Relaxed surfaces of SiCoBe4 (P-6m2)

Miller indices refer to the conventional cell with roughly a = 4.1 Å, c = 6.8 Å. A slab's termination, or an adsorbate's site, needn't be the most stable one. Unless it was free, the lattice is the bulk crystal's, which may come from another functional.

A (0001) slab with BeCoSi beyond the crystal's formula (Be13Co4Si4), relaxed in r2SCAN:
21
Lattice="4.137 0 0 -2.0685 3.5827 0 0 0 24.93" pbc="T T F"
Si 0 2.388 7.089
Be 0 0 7.185
Co 2.068 1.194 7.745
Be 0 1.192 9.014
Be -1.036 2.987 9.014
Be 1.036 2.987 9.014
Co 2.068 1.194 10.502
Be 0 0 10.736
Si 0 2.388 11.046
Be 1.054 0.608 12.465
Be 3.083 0.608 12.465
Be 2.068 2.366 12.465
Si 0 2.388 13.884
Be 0 0 14.194
Co 2.068 1.194 14.428
Be 0 1.192 15.916
Be -1.036 2.987 15.916
Be 1.036 2.987 15.916
Co 2.068 1.194 17.185
Be 0 0 17.745
Si 0 2.388 17.841

A (0001) slab with Co2Si4 beyond the crystal's formula (Be24Co8Si10), relaxed in r2SCAN:
42
Lattice="4.137 0 0 0 7.1654 0 0 0 24.93" pbc="T T F"
Si 0 0.031 6.967
Si 2.068 5.877 7.024
Si 0 2.483 7.056
Be 2.068 3.555 7.183
Co 2.068 1.201 7.727
Co 0 4.768 7.747
Be 0 1.196 8.998
Be 1.039 2.983 9.018
Be 3.098 2.983 9.018
Be 2.068 4.771 9.008
Be 1.035 6.572 8.984
Be 3.102 6.572 8.984
Co 2.068 1.195 10.494
Co 0 4.773 10.494
Be 2.068 3.583 10.737
Be 0 7.162 10.728
Si 0 2.385 11.044
Si 2.068 5.975 11.035
Be 1.053 0.605 12.465
Be 3.084 0.605 12.465
Be 2.068 2.365 12.465
Be 1.014 4.193 12.465
Be 3.123 4.193 12.465
Be 0 5.952 12.465
Si 0 2.385 13.886
Si 2.068 5.975 13.895
Be 2.068 3.583 14.193
Be 0 7.162 14.203
Co 2.068 1.195 14.436
Co 0 4.773 14.436
Be 0 1.196 15.932
Be 1.039 2.983 15.912
Be 3.098 2.983 15.912
Be 2.068 4.771 15.923
Be 1.035 6.572 15.946
Be 3.102 6.572 15.946
Co 2.068 1.201 17.203
Co 0 4.768 17.183
Be 2.068 3.555 17.748
Si 0 2.483 17.874
Si 2.068 5.877 17.906
Si 0 0.031 17.963
